Relaxed surfaces of RbSbTeO6 (Imma)

Miller indices refer to the conventional cell with roughly a = 7.2 Å, b = 7.2 Å, c = 10.2 Å. A slab's termination, or an adsorbate's site, needn't be the most stable one. Unless it was free, the lattice is the bulk crystal's, which may come from another functional.

A (001) slab (36 O, 6 Rb, 6 Sb and 6 Te atoms), relaxed in r2SCAN:
54
Lattice="7.1666 0 0 0 7.2234 0 0 0 31.1859" pbc="T T F"
O 7.072 2.245 7.501
Te 0.113 3.996 7.813
O 5.781 4.142 9.028
O 1.513 3.874 9.147
O 0.618 6.452 9.132
Rb 3.936 1.811 9.281
O 6.52 6.943 9.632
O 3.593 5.664 9.753
Sb 1.76 5.349 10.493
Sb 5.439 5.418 10.508
O 0.014 5.045 11.366
O 2.25 3.889 11.729
O 4.915 3.88 11.66
Rb 0.058 1.89 11.81
O 2.134 6.837 11.78
O 5.016 6.855 11.808
O 3.579 1.749 12.304
Te 3.601 3.559 13
Te 3.57 7.18 13.016
O 3.599 5.368 13.698
O 5.002 3.214 14.24
O 2.193 0.305 14.284
O 4.941 0.312 14.297
O 2.213 3.213 14.262
Rb 0.005 5.418 14.303
O 0.004 1.787 14.802
Sb 1.795 1.772 15.563
Sb 5.379 1.768 15.563
O 3.587 1.787 16.323
O 1.397 0.305 16.842
O 5.816 0.312 16.829
Rb 3.586 5.418 16.823
O 1.378 3.213 16.864
O 5.755 3.214 16.886
O 7.158 5.368 17.428
Te 7.156 3.559 18.125
Te 0.021 7.18 18.11
O 0.012 1.749 18.821
Rb 3.533 1.89 19.316
O 1.456 6.837 19.346
O 5.742 6.855 19.317
O 1.34 3.889 19.397
O 5.843 3.88 19.465
O 3.576 5.045 19.76
Sb 1.83 5.349 20.633
Sb 5.318 5.418 20.618
O 7.164 5.664 21.372
O 4.238 6.943 21.493
Rb 6.821 1.811 21.845
O 2.077 3.874 21.978
O 2.973 6.452 21.994
O 4.977 4.142 22.098
Te 3.477 3.996 23.313
O 3.685 2.245 23.624

A (001) slab (36 O, 6 Rb, 6 Sb and 6 Te atoms), relaxed in r2SCAN with the first 24 atoms held:
54
Lattice="7.1666 0 0 0 7.2234 0 0 0 30.6465" pbc="T T F"
Rb 0 1.806 12.506
O 2.196 3.966 12.499
O 4.971 3.966 12.499
O 2.196 6.869 12.499
O 4.971 6.869 12.499
O 3.583 1.806 13.045
Te 3.583 0 13.754
Te 3.583 3.612 13.754
O 3.583 5.418 14.462
O 2.196 0.355 15.009
O 4.971 0.355 15.009
O 2.196 3.257 15.009
O 4.971 3.257 15.009
Rb 0 5.418 15.002
O 0 1.806 15.54
Sb 1.792 1.806 16.301
Sb 5.375 1.806 16.301
O 3.583 1.806 17.063
O 1.388 0.355 17.594
O 5.779 0.355 17.594
O 1.388 3.257 17.594
O 5.779 3.257 17.594
Rb 3.583 5.418 17.601
O 0 5.418 18.141
O 0 5.418 8.069
Te 0 0.054 8.738
Te 0 3.559 8.737
O 0 1.806 9.725
O 1.468 3.945 9.876
O 5.698 3.945 9.876
O 1.468 6.89 9.877
O 5.699 6.89 9.877
Rb 3.583 1.804 10.23
O 3.583 5.418 10.446
Sb 1.816 5.417 11.173
Sb 5.351 5.417 11.173
O 0 5.417 11.864
Te 0 0.002 18.849
Te 0 3.611 18.847
O 0 1.806 19.541
O 1.364 3.916 20.147
O 5.803 3.916 20.147
O 1.363 6.914 20.147
O 5.803 6.914 20.147
Rb 3.583 1.801 20.151
O 3.583 5.421 20.287
Sb 1.921 5.419 21.332
Sb 5.246 5.419 21.332
O 0 5.386 22.163
Rb 0 1.993 22.401
O 2.843 3.963 22.473
O 4.324 3.963 22.473
O 2.843 6.857 22.486
O 4.324 6.857 22.486

A (011) slab (48 O, 8 Rb, 8 Sb and 8 Te atoms), relaxed in r2SCAN with the first 30 atoms held:
72
Lattice="7.2005 0 0 0.0675 12.4323 0 0 0 27.7347" pbc="T T F"
Sb 1.799 3.098 11.96
Te 5.4 3.098 11.96
Sb 7.217 6.206 11.96
Te 1.833 9.314 11.96
Sb 5.433 9.314 11.96
Sb 3.65 12.422 11.96
O 7.156 2.506 12.397
O 5.775 4.913 12.397
O 1.447 4.961 12.4
O 3.59 8.722 12.397
O 2.209 11.129 12.397
O 5.081 11.177 12.4
O 4.995 2.866 13.843
O 1.429 9.082 13.843
O 3.568 0.447 13.892
O 2.187 2.855 13.892
O 7.202 6.664 13.892
O 5.821 9.071 13.892
Rb 3.594 6.193 14.155
Rb 7.228 12.409 14.155
Te 3.588 2.059 14.907
Te 7.222 8.275 14.907
Rb 7.216 4.14 15.658
Rb 3.65 10.357 15.658
O 4.989 1.263 15.922
O 3.608 3.67 15.922
O 1.423 7.479 15.922
O 7.242 9.886 15.922
O 2.181 1.251 15.97
O 5.815 7.467 15.97
O 6.399 3.723 7.634
O 5.485 11.318 8.076
O 1.661 5.08 8.184
Rb 3.917 2.392 8.468
Rb 0.216 8.38 8.709
Te 4.018 10.568 8.873
Te 0.244 4.27 8.999
O 1.38 3.113 9.994
O 7.015 5.83 9.998
O 5.076 9.442 10.002
O 3.645 12.072 9.991
Rb 0.021 0.014 10.112
O 5.895 3.382 10.125
Rb 3.649 6.25 10.11
O 2.258 9.561 10.143
O 5.017 1.287 11.524
O 3.63 3.685 11.487
O 1.44 7.47 11.534
O 2.152 1.231 11.571
O 5.785 7.451 11.563
O 7.253 9.901 11.56
O 5.036 5.427 17.106
O 0.04 1.55 17.219
O 1.526 11.552 17.278
O 3.64 7.9 17.387
O 2.234 5.415 17.675
Sb 5.442 1.075 17.789
Te 5.408 7.168 17.844
Sb 1.814 7.261 17.802
Sb 0.138 10.305 17.821
Sb 3.73 4.123 17.897
Te 1.81 1.004 17.953
O 5.916 11.595 18.008
O 3.66 0.421 18.254
O 2.277 2.864 18.301
O 7.209 6.609 18.312
O 5.872 9.012 18.31
O 5.167 2.874 18.397
O 1.492 9.06 18.494
O 4.323 6.478 19.481
O 1.108 0.586 19.551
O 4.35 5.093 19.634

A (013) slab (48 O, 8 Rb, 8 Sb and 8 Te atoms), relaxed in r2SCAN with the first 29 atoms held:
72
Lattice="7.1666 0 0 3.5833 11.9733 0 0 0 27.598" pbc="T T F"
O 3.583 11.709 11.585
Sb 1.792 3.787 11.713
Sb 5.375 3.787 11.713
Te 3.583 9.773 11.713
O 3.583 7.838 11.84
Rb 7.167 11.939 12.074
O 2.196 5.65 12.265
O 4.971 5.65 12.265
O 7.167 4.111 12.402
O 4.971 9.987 13
O 9.362 9.987 13
Te 3.583 6.505 13.25
O 2.196 3.023 13.5
O 4.971 3.023 13.5
O 7.167 8.899 14.098
O 4.971 7.36 14.235
O 9.362 7.36 14.235
Rb 7.167 1.071 14.426
O 3.583 5.172 14.659
Te 3.583 3.237 14.787
Sb 5.375 9.223 14.787
Sb 8.958 9.223 14.787
O 3.583 1.301 14.914
Rb 7.167 5.402 15.148
O 5.779 11.087 15.339
O 8.554 11.087 15.339
O 3.583 9.547 15.476
O 2.196 3.45 16.074
O 4.971 3.45 16.074
O 6.233 9.766 7.104
O 8.101 9.766 7.104
O 3.583 9.89 7.998
Rb 3.583 2.074 8.682
Te 7.167 4.831 8.733
Sb 5.39 10.331 8.724
Sb 8.943 10.331 8.724
O 7.167 2.45 8.793
O 7.167 6.65 8.912
O 1.409 0.201 9.122
O 5.757 0.201 9.122
Rb 3.583 6.652 9.348
O 7.167 10.649 9.527
O 1.504 4.558 9.89
O 5.663 4.558 9.89
Te 7.167 1.152 10.099
O 4.966 9.42 10.395
O 9.367 9.42 10.395
O 3.583 3.452 11.048
O 1.412 1.913 11.147
O 5.754 1.913 11.147
Rb 7.167 7.606 11.613
Te 7.167 11.908 16.358
O 5.793 8.453 16.527
O 8.54 8.453 16.527
O 7.167 2.685 16.987
O 2.131 0.801 17.282
O 5.035 0.801 17.282
Rb 3.583 6.743 17.521
O 7.167 6.523 17.659
Sb 1.763 2.653 17.843
Sb 5.403 2.653 17.843
O 7.167 10.582 17.756
Te 7.167 8.61 17.899
Rb 3.583 10.625 18.434
O 3.583 2.826 18.592
O 1.477 4.473 18.694
O 5.69 4.473 18.694
O 5.786 8.431 19.111
O 8.547 8.431 19.111
Te 7.167 5.521 19.221
O 0.705 1.827 19.461
O 6.462 1.827 19.461
